Relaxed crystal structures

Cu3P (I-43d), relaxed in r2SCAN:
{"group": "I-43d", "cell": {"a": 9.338}, "sites": [["Cu", "48e", 0.0367, 0.1212, 0.6742], ["P", "16c", 0.0357, 0.0357, 0.0357]]}

Cu3Se (I-43d), relaxed in r2SCAN:
{"group": "I-43d", "cell": {"a": 9.802}, "sites": [["Cu", "48e", 0.036, 0.1081, 0.6774], ["Se", "16c", 0.0464, 0.0464, 0.0464]]}
